Relaxed structures from a DFT study of a Si dangling bond (backed by three Si, a centre of the Pb family) near the interface of Si4O5N2 on Si(001)

They can include metastable forms and reference structures, such as a clean host or a free molecule. Learned potentials proposed many of the starting structures, and made any amorphous part.

A periodic cell (H5N22O54Si154, charge -1), relaxed in r2SCAN:
235
Lattice="11.5491 0 0 0 11.5491 0 -0.5436 -0.5228 28.8671" pbc="T T T"
O 10.911 7.287 0.157
O 0.396 11.349 0.298
O 3.304 11.322 0.322
Si 10.301 11.413 0.502
Si 9.3 3.838 0.562
O 5.149 6.022 0.589
Si 4.573 7.533 0.649
Si 4.947 11.25 0.623
Si 2.196 3.557 0.654
Si 5.194 3.281 0.823
Si 9.468 7.444 1
Si 2.273 7.584 1.013
Si 1.846 11.349 1.119
Si 9.562 1.786 1.81
O 5.558 8.07 1.832
Si 5.472 5.232 2.035
Si 1.795 5.522 2.022
Si 9.554 9.574 1.962
Si 5.486 1.455 2.132
Si 1.84 1.824 2.231
Si 9.381 5.511 2.223
Si 5.537 9.66 2.285
Si 1.819 9.42 2.376
Si 7.585 1.716 3.264
Si 11.355 1.853 3.411
Si 7.392 5.598 3.415
Si 11.405 5.553 3.426
Si 7.618 9.646 3.391
Si 3.651 5.555 3.506
Si 11.341 9.449 3.514
Si 3.699 1.719 3.631
Si 3.69 9.562 3.736
Si 7.498 3.645 4.737
Si 7.5 7.602 4.706
Si 7.584 -0.072 4.821
Si 11.357 7.492 4.812
Si 11.364 11.442 4.785
Si 3.7 3.681 4.916
Si 11.38 3.697 4.86
Si 3.699 7.509 4.873
Si 3.643 11.442 5.052
Si 9.411 7.525 6.137
Si 9.479 -0.113 6.196
Si 1.747 3.677 6.239
Si 5.644 3.667 6.219
Si 9.418 3.693 6.165
Si 1.737 7.528 6.188
Si 5.64 7.551 6.185
Si 5.659 11.42 6.224
Si 1.669 11.429 6.256
Si 9.424 5.622 7.542
Si 1.711 9.468 7.539
Si 9.448 9.47 7.513
Si 1.726 1.775 7.617
Si 5.627 1.76 7.598
Si 9.457 1.786 7.575
Si 1.747 5.623 7.581
Si 5.648 5.623 7.555
Si 5.619 9.475 7.556
Si 3.681 1.746 8.928
Si 7.538 1.753 8.948
Si 3.698 5.628 8.922
Si 7.537 5.628 8.946
Si 11.358 5.627 8.932
Si 3.65 9.489 8.878
Si 7.542 9.481 8.911
Si 11.361 9.479 8.911
Si 11.367 1.773 8.965
Si -0.169 -0.168 10.321
Si 3.66 -0.175 10.293
Si 7.528 -0.17 10.323
Si -0.17 3.691 10.301
Si 3.686 3.672 10.268
Si 7.524 3.683 10.272
Si -0.168 7.582 10.283
Si 3.661 7.59 10.264
Si 7.538 7.575 10.284
Si 1.774 3.648 11.65
Si 9.436 3.643 11.615
Si 5.605 3.68 11.629
Si 9.467 7.609 11.638
Si 5.59 7.655 11.613
Si 1.767 -0.176 11.703
Si 5.571 -0.17 11.663
Si 9.457 -0.16 11.687
Si 1.751 7.558 11.673
Si 9.486 5.611 12.843
Si 5.536 5.689 12.852
Si 5.566 1.752 13.01
Si 1.756 5.579 12.976
Si 1.751 1.748 13.082
Si 9.45 1.761 13.05
Si 1.807 9.459 13.105
Si 5.612 9.515 13.117
Si 9.464 9.496 13.091
Si 7.518 5.768 14.043
Si -0.217 5.426 14.262
Si 3.697 5.653 14.325
Si 7.485 1.716 14.374
Si 3.691 1.782 14.449
Si -0.146 9.443 14.44
Si -0.189 1.683 14.453
Si 7.558 9.625 14.516
Si 3.721 9.47 14.553
Si 7.333 3.85 15.287
Si -0.117 7.362 15.529
Si 7.529 7.544 15.589
Si -0.254 3.584 15.841
Si 3.608 3.771 15.755
Si -0.095 -0.215 15.873
Si 3.69 -0.099 15.864
Si 3.725 7.467 15.875
Si 7.631 -0.017 16.062
Si 9.075 3.85 16.749
Si 5.619 4.436 16.797
Si 9.491 7.08 16.771
Si 1.682 6.85 16.936
Si 5.773 6.791 16.942
Si 1.774 0.455 17.027
Si 1.702 4.335 17.064
Si 5.571 -0.044 17.306
N 9.286 5.423 17.411
Si 9.712 -0.038 17.48
O 8.303 2.759 17.785
O 1.36 7.808 18.238
O 5.367 10.109 18.218
O 6.043 3.953 18.348
N 5.654 1.34 18.434
N 9.763 7.63 18.415
O 6.279 6.97 18.503
O 9.471 10.233 18.462
O 10.224 1.117 18.564
Si 6.899 2.595 18.609
O 1.966 3.733 18.573
Si 9.694 6.003 18.945
Si 1.834 -0.027 19.286
Si 9.385 8.937 19.42
O 11.122 5.438 19.466
Si 4.412 9.941 19.548
N 3.549 -0.106 19.618
O 3.405 8.663 19.567
Si 1.792 8.385 19.677
Si 4.524 1.316 19.782
Si 7.13 7.062 19.878
N 1.026 1.5 19.996
Si 1.905 3.037 20.039
N 7.795 8.663 20.015
N 1.172 10.002 20.027
Si 10.86 1.325 20.06
O 7.398 2.324 20.119
N 8.475 5.92 20.124
N 3.475 2.527 20.573
O 1.339 7.115 20.69
O 7.551 -0.302 20.813
Si 0.441 5.708 20.816
O 10.366 9.026 20.765
O 5.401 9.699 20.813
O 10.591 -0.004 20.939
O 10.123 2.506 20.91
H 6.14 6.835 20.933
O 1.319 4.304 20.992
Si 7.004 9.744 21.062
Si 7.033 1.184 21.235
Si -0.099 10.198 21.164
N 5.355 1.153 21.344
Si 9.003 5.644 21.727
N 10.737 5.869 22.03
H 2.887 0.522 22.094
Si 3.866 1.61 22.065
O 8.605 4.162 22.24
Si 9.229 2.675 22.269
O 7.974 1.654 22.468
O 8.094 6.692 22.568
O 7.305 9.272 22.603
O 0.55 10.357 22.663
Si 7.223 7.819 23.313
O 5.635 7.425 23.37
O 3.941 2.049 23.643
O 10.151 2.457 23.572
H 1.28 4.768 23.71
Si 10.951 6.163 23.712
O 10.788 7.749 24.069
Si 1.005 10.887 24.146
H 7.065 4.393 24.327
N 0.853 5.465 24.306
O 3.221 8.094 24.337
O 2.51 -0.068 24.376
O 9.647 5.537 24.471
O 0.045 0.551 24.608
Si 4.702 7.516 24.687
Si 3.578 1.043 24.907
Si 10.485 1.67 24.935
N 7.827 7.754 24.92
N 0.873 9.488 25.126
N 7.104 4.956 25.167
Si 8.378 6.092 25.314
Si 10.9 8.757 25.339
O 4.911 0.274 25.419
O 4.593 6.032 25.377
O 9.783 9.917 25.435
Si 2.189 8.505 25.543
O 9.211 0.927 25.613
N 5.371 8.625 25.821
O 11.018 2.778 25.975
Si 1.344 5.55 25.958
Si 7.053 8.836 26.033
N 7.268 10.558 26.024
O 3.029 1.952 26.132
Si 5.729 5.148 26.165
O 1.808 7.078 26.218
Si 8.897 11.02 26.244
O 2.472 4.472 26.392
Si 5.927 -0.076 26.651
O 10.878 7.916 26.717
O 2.951 9.381 26.657
N 5.093 3.676 26.792
N 8.862 6.16 26.942
Si 3.399 3.288 27.01
N -0.001 5.256 27.001
Si 4.447 9.105 27.172
O 6.487 1.302 27.3
Si -0.395 3.615 27.342
O 6.288 6.037 27.417
Si 10.453 6.511 27.419
O 7.446 8.386 27.553
O 9.221 11.008 27.838
Si 6.075 2.756 27.926
Si 7.62 6.8 27.947
N 5.095 10.542 27.879
O 0.719 2.836 28.203
O 4.372 7.89 28.219
O 9.882 3.589 28.306
O 7.428 3.45 28.478
H 1.209 7.303 28.525
N 3.188 2.987 28.726

A periodic cell (H5N22O54Si154, net moment 1 μB), relaxed in r2SCAN:
235
Lattice="11.5491 0 0 0 11.5491 0 -0.5436 -0.5228 28.8671" pbc="T T T"
O 10.911 7.293 0.163
O 3.305 11.324 0.322
O 0.397 11.35 0.298
Si 10.302 11.417 0.497
Si 9.298 3.843 0.569
O 5.15 6.024 0.591
Si 4.948 11.252 0.623
Si 2.197 3.557 0.652
Si 4.573 7.535 0.651
Si 5.197 3.283 0.824
Si 9.467 7.448 1.003
Si 2.272 7.588 1.011
Si 1.847 11.351 1.119
Si 9.561 1.788 1.809
O 5.553 8.071 1.838
Si 5.471 5.235 2.036
Si 1.792 5.526 2.019
Si 9.552 9.579 1.959
Si 5.486 1.456 2.133
Si 1.837 1.827 2.23
Si 9.377 5.516 2.228
Si 5.534 9.663 2.285
Si 1.818 9.422 2.376
Si 7.583 1.72 3.262
Si 11.353 1.858 3.41
Si 7.388 5.604 3.417
Si 11.402 5.558 3.426
Si 7.616 9.652 3.389
Si 3.647 5.56 3.503
Si 11.338 9.455 3.512
Si 3.697 1.723 3.629
Si 3.688 9.566 3.738
Si 7.495 3.649 4.734
Si 7.496 7.609 4.704
Si 7.581 -0.066 4.818
Si 11.353 7.498 4.811
Si 11.361 11.448 4.782
Si 3.697 3.686 4.913
Si 11.377 3.702 4.857
Si 3.697 7.512 4.873
Si 3.64 11.447 5.05
Si 9.405 7.532 6.136
Si 9.476 -0.106 6.192
Si 1.744 3.683 6.235
Si 5.641 3.672 6.214
Si 9.413 3.7 6.162
Si 1.733 7.534 6.186
Si 5.639 7.555 6.184
Si 5.656 11.427 6.221
Si 1.665 -0.114 6.253
Si 9.417 5.629 7.541
Si 1.706 9.475 7.535
Si 9.442 9.479 7.51
Si 1.722 1.782 7.612
Si 5.624 1.768 7.593
Si 9.453 1.794 7.571
Si 1.743 5.628 7.577
Si 5.647 5.626 7.552
Si 5.616 9.482 7.551
Si 3.677 1.755 8.922
Si 7.534 1.762 8.944
Si 3.696 5.635 8.916
Si 7.532 5.629 8.949
Si 11.353 5.633 8.926
Si 3.647 9.497 8.87
Si 7.536 9.491 8.91
Si 11.355 9.486 8.904
Si 11.363 1.782 8.96
Si -0.176 -0.159 10.312
Si 3.658 -0.166 10.284
Si 7.522 -0.157 10.32
Si -0.177 3.698 10.296
Si 3.684 3.68 10.262
Si 7.521 3.682 10.281
Si -0.175 7.589 10.273
Si 3.658 7.599 10.255
Si 7.529 7.582 10.278
Si 9.438 3.644 11.624
Si 1.77 3.666 11.637
Si 5.595 3.688 11.633
Si 9.459 7.605 11.627
Si 5.581 7.663 11.608
Si 1.762 -0.168 11.687
Si 5.564 -0.157 11.662
Si 9.454 -0.153 11.683
Si 1.746 7.567 11.658
Si 9.48 5.615 12.847
Si 5.536 5.701 12.85
Si 5.561 1.76 13.021
Si 1.755 5.595 12.966
Si 1.746 1.76 13.057
Si 9.446 1.758 13.064
Si 1.8 9.47 13.086
Si 5.611 9.527 13.11
Si 9.442 9.493 13.07
Si 7.514 5.778 14.046
Si -0.213 5.445 14.255
Si 3.693 5.69 14.313
Si -0.173 1.713 14.449
Si 7.479 1.727 14.386
Si 3.667 1.829 14.44
Si -0.164 9.426 14.396
Si 3.711 9.478 14.534
Si 7.552 9.626 14.514
Si 7.327 3.862 15.29
Si -0.127 7.372 15.533
Si 7.526 7.552 15.594
Si 3.612 3.821 15.747
Si -0.183 -0.233 15.821
Si 3.729 -0.071 15.834
Si -0.265 3.614 15.84
Si 3.729 7.489 15.884
Si 7.618 -0.015 16.059
Si 9.065 3.861 16.753
Si 5.622 4.449 16.806
Si 9.484 7.088 16.779
Si 1.68 6.88 16.938
Si 1.756 -0.124 17.038
Si 5.776 6.803 16.953
Si 1.702 4.362 17.063
Si 5.58 -0.041 17.322
N 9.285 5.431 17.414
Si 9.676 -0.041 17.485
O 8.302 2.764 17.787
O 5.363 10.107 18.215
O 1.357 7.822 18.251
N 5.654 1.343 18.441
O 6.038 3.954 18.354
N 9.769 7.634 18.42
O 10.229 1.117 18.541
O 1.981 3.653 18.527
O 6.279 6.974 18.512
O 9.468 10.233 18.469
Si 6.901 2.601 18.616
Si 9.698 6.006 18.95
Si 1.844 -0.06 19.364
Si 9.382 8.934 19.43
O 11.131 5.441 19.459
N 3.559 -0.109 19.616
O 3.409 8.66 19.569
Si 4.423 9.932 19.555
Si 1.801 8.369 19.7
Si 4.539 1.315 19.799
N 1.04 1.472 19.948
Si 7.133 7.056 19.891
Si 10.861 1.316 20.041
Si 1.92 3.022 20.024
N 7.793 8.659 20.02
O 7.404 2.319 20.12
N 8.481 5.918 20.126
N 1.182 9.987 20.073
N 3.479 2.516 20.576
O 1.353 7.097 20.696
O 7.554 -0.306 20.809
Si 0.442 5.696 20.819
O 10.364 9.022 20.773
O 5.406 9.699 20.818
O 10.595 -0.01 20.919
O 10.148 2.501 20.898
H 6.139 6.824 20.94
O 1.324 4.287 20.956
Si 7.011 9.74 21.074
Si 7.047 1.18 21.242
Si -0.11 10.191 21.193
N 5.366 1.154 21.353
Si 9.01 5.64 21.733
N 10.746 5.86 22.031
H 2.899 0.515 22.094
Si 3.876 1.606 22.08
O 8.618 4.151 22.229
Si 9.253 2.67 22.266
O 8.001 1.644 22.462
O 8.097 6.692 22.561
O 7.314 9.27 22.609
O 0.528 10.376 22.684
Si 7.228 7.815 23.322
O 5.64 7.427 23.369
O 3.944 2.049 23.65
O 10.181 2.449 23.561
H 1.238 4.709 23.748
Si 10.959 6.16 23.72
O 10.802 7.746 24.07
Si 1.006 10.894 24.172
H 7.072 4.382 24.335
N 0.86 5.461 24.31
O 3.226 8.095 24.337
O 2.516 -0.068 24.374
O 9.645 5.535 24.461
O 0.06 0.563 24.64
Si 4.705 7.514 24.689
Si 3.581 1.041 24.919
Si 10.487 1.676 24.944
N 7.835 7.75 24.924
N 0.877 9.488 25.132
N 7.107 4.953 25.169
Si 8.382 6.086 25.32
Si 10.904 8.757 25.342
O 4.917 0.275 25.422
O 4.597 6.029 25.374
O 9.788 9.92 25.427
Si 2.196 8.505 25.545
O 9.206 0.928 25.598
N 5.377 8.622 25.822
O 10.996 2.796 25.979
Si 1.348 5.551 25.966
Si 7.058 8.834 26.037
N 7.272 10.556 26.023
O 3.029 1.952 26.137
Si 5.73 5.146 26.166
O 1.808 7.079 26.215
Si 8.9 11.021 26.239
O 2.476 4.471 26.395
Si 5.933 -0.078 26.655
O 10.876 7.918 26.72
O 2.958 9.382 26.657
N 5.096 3.674 26.793
N 8.867 6.156 26.946
Si 3.402 3.289 27.015
N 0.005 5.26 27.011
Si 4.453 9.104 27.174
O 6.492 1.301 27.302
Si -0.395 3.621 27.352
O 6.29 6.037 27.416
Si 10.456 6.514 27.426
O 7.453 8.384 27.555
O 9.228 11.016 27.831
Si 6.08 2.756 27.927
Si 7.623 6.797 27.949
N 5.1 10.542 27.881
O 0.724 2.832 28.197
O 4.376 7.89 28.221
O 9.893 3.602 28.329
O 7.434 3.451 28.474
H 1.208 7.311 28.525
N 3.191 2.988 28.73

A periodic cell (H5N22O54Si154, charge +1), relaxed in r2SCAN:
235
Lattice="11.5491 0 0 0 11.5491 0 -0.5436 -0.5228 28.8671" pbc="T T T"
O 10.907 7.293 0.164
O 3.301 11.326 0.337
O 0.391 11.351 0.311
Si 10.295 11.42 0.496
Si 2.192 3.556 0.648
Si 9.292 3.845 0.566
O 5.148 6.022 0.597
Si 4.946 11.255 0.621
Si 4.573 7.535 0.651
Si 5.192 3.281 0.819
Si 9.462 7.446 0.999
Si 2.27 7.586 1.01
Si 1.841 11.351 1.124
Si 9.555 1.791 1.813
O 5.552 8.073 1.84
Si 5.469 5.233 2.039
Si 1.789 5.525 2.025
Si 9.543 9.578 1.961
Si 5.485 1.46 2.139
Si 1.831 1.83 2.24
Si 9.374 5.517 2.23
Si 5.53 9.662 2.292
Si 1.811 9.415 2.382
Si 7.581 1.721 3.266
Si 11.346 1.861 3.412
Si 7.387 5.602 3.419
Si 11.398 5.557 3.426
Si 7.612 9.653 3.395
Si 3.644 5.555 3.505
Si 11.329 9.457 3.513
Si 3.694 1.724 3.63
Si 3.68 9.562 3.741
Si 7.492 3.65 4.739
Si 7.493 7.608 4.707
Si 7.579 -0.066 4.824
Si 11.35 7.498 4.814
Si 11.357 11.448 4.787
Si 3.693 3.685 4.92
Si 11.372 3.705 4.863
Si 3.694 7.507 4.877
Si 3.637 11.444 5.054
Si 9.401 7.533 6.138
Si 9.471 -0.104 6.196
Si 1.739 3.683 6.238
Si 5.639 3.672 6.218
Si 9.409 3.702 6.166
Si 1.73 7.535 6.187
Si 5.636 7.555 6.186
Si 5.653 11.427 6.224
Si 1.661 -0.112 6.255
Si 9.413 5.63 7.542
Si 1.706 9.475 7.536
Si 9.439 9.48 7.51
Si 1.719 1.783 7.614
Si 5.619 1.769 7.597
Si 9.449 1.797 7.573
Si 1.738 5.628 7.579
Si 5.641 5.626 7.555
Si 5.612 9.481 7.552
Si 3.673 1.755 8.923
Si 7.531 1.762 8.944
Si 3.692 5.636 8.916
Si 11.348 5.636 8.926
Si 3.645 9.498 8.871
Si 7.533 9.493 8.909
Si 11.351 9.489 8.902
Si 11.358 1.782 8.959
Si 7.528 5.631 8.952
Si -0.18 -0.158 10.309
Si 3.656 -0.165 10.283
Si 7.518 -0.155 10.319
Si -0.179 3.701 10.293
Si 3.679 3.68 10.261
Si 7.516 3.682 10.281
Si -0.179 7.592 10.271
Si 3.654 7.598 10.253
Si 7.524 7.585 10.277
Si 9.434 3.646 11.62
Si 1.764 3.67 11.635
Si 5.588 3.687 11.635
Si 9.457 7.609 11.626
Si 5.578 7.663 11.608
Si 1.758 -0.168 11.683
Si 5.56 -0.157 11.662
Si 9.45 -0.152 11.68
Si 1.742 7.567 11.654
Si 9.476 5.619 12.842
Si 5.53 5.701 12.847
Si 5.558 1.757 13.024
Si 1.751 5.598 12.963
Si 1.744 1.76 13.05
Si 9.443 1.759 13.06
Si 1.795 9.471 13.081
Si 5.607 9.528 13.109
Si 9.435 9.499 13.069
Si 7.51 5.781 14.046
Si -0.218 5.447 14.252
Si 3.689 5.693 14.311
Si -0.175 1.722 14.442
Si 7.477 1.728 14.387
Si 3.655 1.834 14.44
Si -0.165 9.424 14.393
Si 3.704 9.472 14.527
Si 7.547 9.628 14.516
Si 7.321 3.864 15.287
Si -0.134 7.372 15.532
Si 7.521 7.554 15.593
Si 3.609 3.825 15.746
Si -0.193 -0.227 15.818
Si 3.724 -0.075 15.835
Si -0.269 3.618 15.836
Si 3.727 7.49 15.883
Si 7.612 -0.013 16.059
Si 9.059 3.862 16.754
Si 5.62 4.451 16.807
Si 9.478 7.088 16.781
Si 1.674 6.885 16.937
Si 1.746 -0.132 17.032
Si 5.774 6.805 16.956
Si 1.7 4.365 17.064
Si 5.577 -0.039 17.327
N 9.281 5.431 17.411
Si 9.668 -0.04 17.489
O 8.296 2.762 17.781
O 1.353 7.837 18.241
O 5.359 10.107 18.211
N 5.649 1.345 18.439
O 6.037 3.955 18.351
N 9.763 7.634 18.418
O 10.226 1.12 18.537
O 1.981 3.646 18.52
O 6.278 6.975 18.511
O 9.463 10.231 18.465
Si 6.898 2.601 18.617
Si 9.693 6.006 18.951
Si 1.842 -0.059 19.378
Si 9.376 8.933 19.431
O 11.128 5.442 19.453
N 3.557 -0.107 19.609
O 3.406 8.662 19.561
Si 4.421 9.932 19.555
Si 1.798 8.37 19.698
Si 4.537 1.317 19.802
N 1.038 1.472 19.938
Si 7.128 7.056 19.895
Si 10.857 1.317 20.04
Si 1.92 3.024 20.023
N 7.789 8.659 20.02
O 7.403 2.317 20.117
N 8.477 5.917 20.126
N 1.179 9.988 20.07
N 3.477 2.517 20.575
O 1.35 7.096 20.686
O 7.551 -0.307 20.806
Si 0.437 5.696 20.816
O 10.363 9.022 20.769
O 5.403 9.7 20.817
O 10.593 -0.009 20.914
O 10.148 2.502 20.896
O 1.321 4.287 20.949
H 6.131 6.824 20.939
Si 7.008 9.74 21.077
Si 7.046 1.179 21.243
Si -0.115 10.191 21.194
N 5.364 1.155 21.352
Si 9.006 5.64 21.735
N 10.744 5.861 22.029
H 2.896 0.518 22.092
Si 3.876 1.608 22.083
O 8.616 4.151 22.227
Si 9.252 2.671 22.266
O 8.001 1.644 22.461
O 8.093 6.694 22.559
O 7.311 9.271 22.61
O 0.526 10.375 22.681
Si 7.224 7.815 23.323
O 5.636 7.428 23.37
O 10.182 2.45 23.56
O 3.943 2.047 23.652
H 1.239 4.712 23.748
Si 10.955 6.161 23.719
O 10.797 7.746 24.069
Si 1.003 10.893 24.171
H 7.066 4.381 24.336
N 0.856 5.461 24.311
O 3.221 8.096 24.34
O 2.514 -0.07 24.373
O 9.641 5.534 24.459
O 0.056 0.561 24.639
Si 4.701 7.515 24.688
Si 3.577 1.038 24.92
Si 10.485 1.675 24.942
N 7.831 7.749 24.925
N 0.872 9.487 25.133
N 7.103 4.952 25.169
Si 8.379 6.085 25.318
Si 10.9 8.756 25.342
O 4.912 0.273 25.426
O 4.592 6.03 25.375
O 9.784 9.919 25.429
Si 2.191 8.505 25.547
O 9.203 0.929 25.597
N 5.373 8.622 25.824
O 10.993 2.794 25.98
Si 1.344 5.552 25.965
Si 7.055 8.833 26.037
N 7.269 10.555 26.027
O 3.024 1.949 26.139
Si 5.726 5.148 26.165
O 1.805 7.08 26.22
Si 8.897 11.022 26.236
O 2.471 4.471 26.398
Si 5.931 -0.078 26.654
O 10.872 7.917 26.721
O 2.952 9.382 26.662
N 5.091 3.674 26.793
N 8.863 6.153 26.946
Si 3.397 3.288 27.01
N 0.001 5.26 27.013
Si 4.449 9.104 27.173
O 6.491 1.3 27.305
Si -0.401 3.621 27.349
O 6.284 6.034 27.419
Si 10.452 6.514 27.424
O 7.449 8.383 27.557
O 9.227 11.02 27.832
Si 6.076 2.756 27.921
Si 7.618 6.796 27.945
N 5.095 10.543 27.885
O 0.716 2.831 28.201
O 4.374 7.895 28.227
O 9.888 3.599 28.33
O 7.425 3.453 28.48
H 1.203 7.313 28.525
N 3.186 2.985 28.731

A periodic cell (H5N22O54Si154, net moment 1 μB), relaxed in HSE06:
235
Lattice="11.5491 0 0 0 11.5491 0 -0.5436 -0.5228 28.8671" pbc="T T T"
O 10.913 7.28 0.159
O 3.3 11.318 0.341
O 0.391 11.351 0.325
Si 10.299 11.415 0.52
Si 9.299 3.83 0.573
O 5.15 6.03 0.612
Si 4.94 11.247 0.63
Si 2.197 3.563 0.663
Si 4.573 7.538 0.676
Si 5.181 3.29 0.83
Si 9.473 7.443 0.998
Si 2.274 7.583 1.039
Si 1.844 11.35 1.135
Si 9.565 1.786 1.828
O 5.552 8.074 1.86
Si 1.798 5.522 2.043
Si 9.556 9.572 1.971
Si 5.48 1.459 2.135
Si 5.466 5.237 2.051
Si 1.843 1.829 2.241
Si 9.38 5.512 2.227
Si 5.532 9.665 2.299
Si 1.816 9.422 2.394
Si 7.581 1.719 3.267
Si 11.357 1.86 3.421
Si 7.392 5.6 3.423
Si 11.402 5.556 3.435
Si 7.618 9.65 3.396
Si 3.649 5.562 3.522
Si 11.337 9.453 3.526
Si 3.7 1.724 3.639
Si 3.688 9.568 3.751
Si 7.496 3.646 4.74
Si 7.499 7.607 4.708
Si 7.583 -0.066 4.822
Si 11.354 7.495 4.82
Si 11.363 11.449 4.789
Si 3.701 3.685 4.924
Si 11.378 3.703 4.868
Si 3.698 7.515 4.884
Si 3.641 11.45 5.061
Si 9.405 7.531 6.142
Si 9.477 -0.104 6.197
Si 1.746 3.684 6.242
Si 5.645 3.672 6.222
Si 9.413 3.699 6.168
Si 1.734 7.534 6.193
Si 5.643 7.556 6.19
Si 5.66 11.427 6.226
Si 1.666 -0.113 6.259
Si 9.418 5.629 7.544
Si 1.708 9.476 7.538
Si 9.444 9.48 7.511
Si 1.723 1.782 7.617
Si 5.627 1.767 7.598
Si 9.454 1.794 7.575
Si 1.745 5.629 7.583
Si 5.649 5.627 7.556
Si 5.619 9.483 7.555
Si 3.679 1.756 8.922
Si 7.537 1.762 8.947
Si 3.698 5.636 8.918
Si 11.354 5.635 8.928
Si 3.649 9.499 8.871
Si 7.54 9.493 8.912
Si 11.356 9.489 8.904
Si 11.364 1.783 8.962
Si 7.534 5.63 8.952
Si -0.174 -0.158 10.312
Si 3.66 -0.165 10.284
Si 7.526 -0.156 10.321
Si -0.174 3.7 10.296
Si 3.686 3.681 10.26
Si 7.524 3.683 10.28
Si -0.174 7.592 10.272
Si 3.659 7.601 10.253
Si 7.532 7.584 10.277
Si 9.44 3.646 11.621
Si 1.773 3.669 11.634
Si 5.598 3.688 11.629
Si 9.462 7.609 11.624
Si 5.583 7.666 11.604
Si 1.764 -0.166 11.686
Si 5.566 -0.157 11.661
Si 9.457 -0.151 11.682
Si 1.747 7.57 11.654
Si 9.485 5.619 12.839
Si 5.537 5.701 12.839
Si 5.565 1.761 13.016
Si 1.758 5.599 12.96
Si 1.748 1.764 13.052
Si 9.449 1.762 13.059
Si 1.801 9.472 13.084
Si 5.614 9.527 13.107
Si 9.443 9.495 13.068
Si 7.516 5.781 14.031
Si -0.21 5.451 14.248
Si 3.698 5.691 14.302
Si -0.171 1.72 14.442
Si 7.482 1.728 14.379
Si 3.67 1.832 14.432
Si -0.162 9.43 14.394
Si 3.714 9.477 14.528
Si 7.554 9.628 14.51
Si 7.331 3.867 15.277
Si -0.124 7.374 15.53
Si 7.53 7.548 15.58
Si 3.614 3.825 15.734
Si -0.183 -0.223 15.812
Si 3.73 -0.069 15.822
Si -0.264 3.624 15.828
Si 3.738 7.485 15.871
Si 7.617 -0.011 16.053
Si 9.064 3.866 16.744
Si 5.625 4.451 16.789
Si 9.483 7.081 16.77
Si 5.785 6.802 16.944
Si 1.691 6.878 16.923
Si 1.758 -0.115 17.026
Si 1.705 4.366 17.049
Si 5.574 -0.033 17.315
N 9.289 5.43 17.413
Si 9.676 -0.036 17.477
O 8.293 2.761 17.763
O 1.384 7.814 18.241
O 5.357 10.12 18.207
O 6.035 3.95 18.332
N 5.645 1.349 18.427
N 9.755 7.638 18.406
O 9.465 10.232 18.448
O 10.226 1.113 18.541
O 1.977 3.659 18.514
O 6.293 6.978 18.498
Si 6.897 2.6 18.598
Si 9.694 6.016 18.947
Si 1.845 -0.053 19.354
Si 9.381 8.941 19.416
O 11.125 5.459 19.461
Si 4.423 9.945 19.549
N 3.558 -0.098 19.604
O 3.417 8.67 19.568
Si 1.812 8.371 19.688
Si 4.535 1.325 19.787
N 1.04 1.477 19.933
Si 7.139 7.069 19.882
Si 10.864 1.311 20.037
Si 1.917 3.03 20.01
N 7.797 8.672 20.015
O 7.403 2.313 20.098
N 8.484 5.933 20.127
N 1.191 9.989 20.057
N 3.473 2.52 20.565
O 1.358 7.104 20.686
O 10.375 9.027 20.747
O 7.551 -0.301 20.826
Si 0.443 5.708 20.813
O 5.408 9.713 20.807
O 10.612 -0.015 20.911
O 10.151 2.482 20.908
O 1.321 4.296 20.939
H 6.138 6.843 20.928
Si 7.008 9.744 21.074
Si 7.041 1.189 21.23
Si -0.097 10.187 21.18
N 5.362 1.169 21.334
Si 9.014 5.65 21.732
N 10.75 5.878 22.03
H 2.9 0.515 22.082
Si 3.873 1.61 22.067
O 8.639 4.156 22.216
Si 9.251 2.668 22.267
O 7.982 1.665 22.452
O 8.086 6.688 22.56
O 7.302 9.26 22.603
O 0.539 10.362 22.671
Si 7.216 7.81 23.319
O 5.63 7.425 23.373
O 3.949 2.039 23.639
O 10.156 2.436 23.576
H 1.248 4.732 23.733
Si 10.953 6.167 23.721
O 10.795 7.747 24.084
Si 1.005 10.886 24.16
H 7.074 4.375 24.347
N 0.848 5.458 24.311
O 3.226 8.082 24.347
O 2.506 -0.057 24.365
O 9.635 5.542 24.45
O 0.043 0.543 24.62
Si 4.706 7.508 24.698
Si 3.581 1.04 24.911
Si 10.481 1.657 24.949
N 7.819 7.749 24.921
N 0.88 9.481 25.127
N 7.109 4.952 25.174
Si 8.378 6.092 25.315
O 4.906 0.261 25.422
O 4.608 6.026 25.382
Si 10.908 8.752 25.356
Si 2.193 8.491 25.549
O 9.785 9.903 25.465
O 9.211 0.91 25.618
N 5.37 8.616 25.834
O 11.007 2.766 25.988
Si 1.34 5.54 25.963
Si 7.051 8.83 26.041
N 7.266 10.552 26.039
O 3.043 1.957 26.128
Si 5.738 5.144 26.175
O 1.804 7.066 26.215
Si 8.896 11.01 26.265
O 2.471 4.465 26.389
Si 5.918 -0.086 26.659
O 10.896 7.906 26.727
O 2.952 9.361 26.666
N 5.097 3.677 26.803
N 8.872 6.164 26.936
Si 3.403 3.291 27.013
N -0.003 5.244 27.005
Si 4.446 9.095 27.186
O 6.463 1.295 27.307
Si -0.404 3.607 27.352
O 6.302 6.027 27.426
Si 10.46 6.506 27.424
O 7.45 8.378 27.554
Si 6.067 2.749 27.937
Si 7.632 6.796 27.944
N 5.087 10.536 27.888
O 9.218 11.011 27.858
O 0.707 2.84 28.225
O 4.372 7.895 28.247
O 9.871 3.584 28.31
O 7.421 3.42 28.503
H 1.213 7.289 28.548
N 3.183 2.995 28.728
